Relaxed structures from a DFT study of N on Ga's site in GaN (P63mc)

They can include metastable forms, forms that only their symmetry keeps from distorting, and reference structures, such as a clean host or a free molecule. Many lattices were held, and may come from another functional. Learned potentials proposed many of the starting structures, and made any amorphous part.

A supercell with the defect (77 Ga and 79 N atoms, charge +2), relaxed in r2SCAN:
156
Lattice="11.1438 -2.7574 5.1846 -1.592 -8.2721 10.3692 6.3679 -5.5148 -10.3692" pbc="T T T"
N 7.955 -6.407 -8.419
Ga 6.404 -7.287 -7.741
N 4.434 -4.794 -6.329
N 9.554 -7.352 -5.824
N 12.76 -7.359 -5.787
N 6.37 -7.343 -5.824
Ga 6.369 -9.208 -5.184
Ga 4.745 -6.531 -5.238
Ga 7.976 -6.431 -5.176
Ga 11.151 -6.438 -5.192
N 4.77 -6.413 -3.306
N 3.197 -3.696 -3.3
N 6.371 -3.679 -3.27
N 6.362 -9.179 -3.244
N 9.531 -9.191 -3.235
N 12.674 -9.232 -3.228
N 7.964 -6.427 -3.235
N 11.155 -6.44 -3.234
N 15.731 -8.862 -3.083
N 14.522 -6.761 -3.083
Ga 11.077 -10.151 -2.578
Ga 4.782 -10.109 -2.59
Ga 7.94 -10.112 -2.587
Ga 9.535 -7.363 -2.584
Ga 6.365 -7.346 -2.609
Ga 4.776 -4.597 -2.614
Ga 7.981 -4.6 -2.583
Ga 14.193 -10.17 -2.548
Ga 12.62 -7.447 -2.548
N 15.366 -7.674 -2.435
N 6.387 -12.865 -0.655
N 4.788 -10.093 -0.654
N 3.182 -7.35 -0.651
N 6.36 -7.338 -0.66
N 4.774 -4.593 -0.667
N 3.177 -1.846 -0.652
N 14.274 -10.152 -0.63
N 7.955 -10.107 -0.64
N 11.121 -10.129 -0.63
N 9.536 -7.353 -0.635
N 12.672 -7.381 -0.629
N 7.958 -4.589 -0.642
N 11.141 -4.599 -0.632
Ga 11.139 -11.969 0.016
Ga 14.313 -12.001 0.024
Ga 7.965 -11.946 0.007
Ga 3.206 -9.193 -0.007
Ga 6.369 -9.179 0.002
Ga 9.535 -9.193 0.012
Ga 12.69 -9.219 0.036
Ga 4.772 -6.431 -0.007
Ga 7.944 -6.429 0.004
Ga 11.094 -6.42 0.031
Ga 14.228 -6.417 -0.048
Ga 3.183 -3.676 -0.006
Ga 6.363 -3.682 0.006
Ga 1.599 -0.898 -0.007
Ga 4.823 -11.92 0.051
N 4.862 -11.894 1.926
N 3.198 -9.201 1.949
N 1.583 -6.419 1.947
N 4.768 -6.429 1.944
N 3.172 -3.668 1.945
N 9.555 -14.714 1.96
N 11.167 -11.958 1.971
N 14.324 -11.955 1.966
N 8.004 -11.943 1.957
N 9.565 -9.183 1.962
N 12.729 -9.193 1.968
N 6.392 -9.148 1.952
N 7.968 -6.412 1.961
N 11.144 -6.418 1.976
N 6.363 -3.68 1.964
N 9.552 -3.667 1.959
Ga 6.356 -12.815 2.55
Ga 4.812 -10.137 2.547
Ga 9.566 -12.869 2.589
Ga 12.741 -12.886 2.618
Ga 7.964 -10.103 2.581
Ga 11.138 -10.121 2.608
Ga 14.325 -10.111 2.584
Ga 9.55 -7.35 2.602
Ga 12.732 -7.354 2.591
Ga 3.181 -7.347 2.584
Ga 6.371 -7.332 2.587
Ga 1.576 -4.573 2.584
Ga 4.76 -4.594 2.587
Ga 7.964 -4.582 2.603
Ga 11.133 -4.578 2.616
Ga 3.182 -1.832 2.589
Ga 6.371 -1.843 2.599
N 14.38 -15.594 4.52
N 6.394 -12.877 4.529
N 9.574 -12.879 4.549
N 4.779 -10.083 4.527
N 7.965 -10.108 4.545
N 3.179 -7.358 4.537
N 6.372 -7.328 4.545
N 12.727 -7.338 4.542
N 1.585 -4.593 4.533
N 4.762 -4.599 4.541
N 12.754 -12.917 4.604
N 1.599 -10.119 4.551
N 11.15 -10.13 4.562
N 9.557 -7.351 4.557
N 7.972 -4.57 4.585
N 11.109 -4.557 4.602
Ga 12.801 -14.77 5.169
Ga 11.165 -11.971 5.196
Ga 8.011 -11.943 5.181
Ga 5.008 -11.815 5.212
Ga 3.191 -9.18 5.196
Ga 6.397 -9.154 5.177
Ga 9.561 -9.194 5.188
Ga 12.735 -9.185 5.178
Ga 1.589 -6.434 5.18
Ga 4.765 -6.436 5.182
Ga 7.972 -6.425 5.176
Ga 11.136 -6.411 5.188
Ga 3.174 -3.679 5.181
Ga 6.343 -3.694 5.183
Ga 9.531 -3.586 5.173
N 7.98 -11.954 7.136
N 3.182 -9.199 7.136
N 6.375 -9.198 7.131
N 9.569 -9.2 7.142
N 4.765 -6.455 7.135
N 1.593 -6.431 7.128
N 7.967 -6.43 7.134
N 11.104 -6.356 7.146
N 11.197 -12.025 7.154
Ga 9.565 -12.876 7.792
Ga 12.816 -12.877 7.818
Ga 1.592 -10.119 7.765
Ga 4.773 -10.096 7.787
Ga 7.969 -10.112 7.781
Ga 11.162 -10.134 7.772
Ga 3.168 -7.361 7.785
Ga 6.354 -7.367 7.78
Ga 9.556 -7.355 7.782
Ga 0.007 -7.349 7.777
N 4.772 -10.12 9.729
N 7.961 -10.11 9.731
N 11.149 -10.123 9.721
N 3.185 -7.363 9.734
N 6.359 -7.369 9.728
N 9.55 -7.353 9.728
Ga 7.956 -11.943 10.374
Ga 11.129 -11.944 10.382
Ga 3.178 -9.198 10.372
Ga 6.364 -9.204 10.375
Ga 9.56 -9.196 10.361
N 11.141 -11.957 12.329
N 6.369 -9.198 12.329
N 9.568 -9.184 12.307
Ga 7.982 -10.095 12.937
